Relaxed point defects in SiSeTe3MgLi2 (Pna21)

Each is one defect in a periodic cell, named by the atoms that it adds and removes. Nearby atoms may have rearranged, and its site needn't be the most stable one. Unless it was free, the lattice is the bulk crystal's, which may come from another functional.

Li in place of one Mg atom (Li33Mg15Se16Si16Te48, charge -1), relaxed in r2SCAN:
128
Lattice="-14.1514 0 9.3496 14.1514 0 9.3496 0 14.2486 9.3496" pbc="T T T"
Si 1.067 1.105 2.124
Se -1.161 1.744 2.228
Li -2.322 0.688 4.228
Te 2.091 1.989 4.287
Te -1.991 5.044 4.714
Li -6.991 0.329 5.714
Li 7.202 0.288 5.657
Li 0.118 3.278 5.677
Si -1.089 6.045 6.839
Te -1.576 1.387 6.905
Te 5.503 2.166 6.9
Se 1.121 5.39 6.878
Te -1.576 8.513 6.9
Li -4.804 4.237 8.904
Li 2.304 6.427 8.905
Te -2.134 5.135 8.956
Te 4.951 5.542 8.96
Te -5.106 1.48 9.4
Te 9.047 1.476 9.383
Te 1.966 2.077 9.386
Te -5.109 8.604 9.38
Te 1.955 9.193 9.378
Mg -2.419 0.752 9.534
Mg 11.768 0.772 9.544
Li -9.429 2.84 9.536
Mg 4.679 2.799 9.522
Mg -2.406 7.874 9.525
Li -7.214 6.807 10.341
Li -0.141 3.843 10.361
Li 6.943 6.83 10.371
Li -0.128 10.981 10.37
Si 1.07 1.076 11.518
Se -8.196 1.827 11.549
Se 5.936 1.823 11.547
Si -6.027 2.453 11.549
Si 8.148 2.474 11.512
Si 1.062 8.195 11.511
Se -1.148 8.86 11.548
Se 5.932 8.948 11.545
Si -6.003 9.601 11.511
Se -1.14 1.729 11.551
Te -5.499 4.931 11.59
Te 8.643 4.938 11.576
Te 1.546 5.732 11.579
Se -8.207 8.939 11.557
Te -5.516 12.068 11.568
Te 1.541 12.871 11.57
Li -9.394 2.853 13.52
Li -2.306 0.684 13.579
Te 9.185 1.555 13.626
Te 2.131 1.986 13.625
Li 4.797 2.871 13.601
Li -2.318 7.807 13.574
Li 11.822 7.812 13.575
Te -4.961 8.702 13.635
Te 9.173 8.706 13.64
Te 2.099 9.11 13.627
Li -9.395 9.988 13.572
Li 4.753 9.994 13.575
Te -4.918 1.571 13.662
Te 5.109 5.644 14.038
Te -1.971 5.043 14.069
Te -9.053 5.639 14.06
Te -1.983 12.168 14.062
Te 5.093 12.767 14.057
Mg -4.681 4.303 14.199
Mg 9.447 4.294 14.218
Mg -11.763 6.361 14.196
Mg 2.425 6.366 14.209
Mg -4.695 11.442 14.2
Mg 9.465 11.453 14.19
Mg 2.377 13.511 14.18
Li -6.954 7.392 15.021
Li 7.186 7.373 15.048
Li 0.117 10.408 15.033
Li 0.142 3.273 15.062
Te -1.582 1.389 16.249
Te 5.45 2.173 16.218
Si -8.162 4.631 16.186
Si 5.956 4.609 16.207
Se -5.95 5.289 16.226
Se 8.194 5.27 16.215
Se 1.13 5.405 16.229
Si -1.076 6.053 16.191
Te -8.638 9.282 16.243
Te 5.514 9.29 16.247
Si -8.16 11.752 16.187
Si 5.987 11.757 16.181
Se -5.954 12.428 16.216
Se 8.198 12.421 16.218
Se 1.129 12.517 16.22
Si -1.08 13.173 16.189
Te -1.581 8.518 16.252
Li -4.768 4.246 18.249
Li -4.778 11.391 18.246
Li 9.383 11.37 18.238
Te -2.119 5.146 18.314
Te 4.964 5.587 18.282
Li 2.355 6.411 18.256
Te -2.118 12.257 18.306
Te 12.027 12.273 18.315
Te 4.952 12.645 18.317
Te -9.207 12.651 18.301
Li -11.84 13.648 18.255
Li 2.309 13.554 18.252
Te -5.115 8.613 18.733
Te 1.952 9.205 18.739
Te 1.99 2.113 18.756
Mg -2.405 7.883 18.879
Mg -9.483 9.924 18.865
Mg 4.678 9.888 18.867
Li -0.111 3.81 19.678
Li -0.129 10.968 19.712
Li -7.248 14.021 19.693
Li 6.939 13.962 19.708
Te 1.535 5.736 20.932
Si 1.06 8.196 20.869
Se -1.151 8.867 20.906
Si -6.01 9.613 20.866
Te -5.533 12.08 20.918
Te 1.557 12.86 20.935
Te 2.106 9.107 22.987
Te -1.965 12.161 23.416
Te 5.094 12.748 23.405
Mg 2.398 13.5 23.563
Li 0.132 10.408 24.404
Si -1.08 13.177 25.546
Se 1.131 12.524 25.59
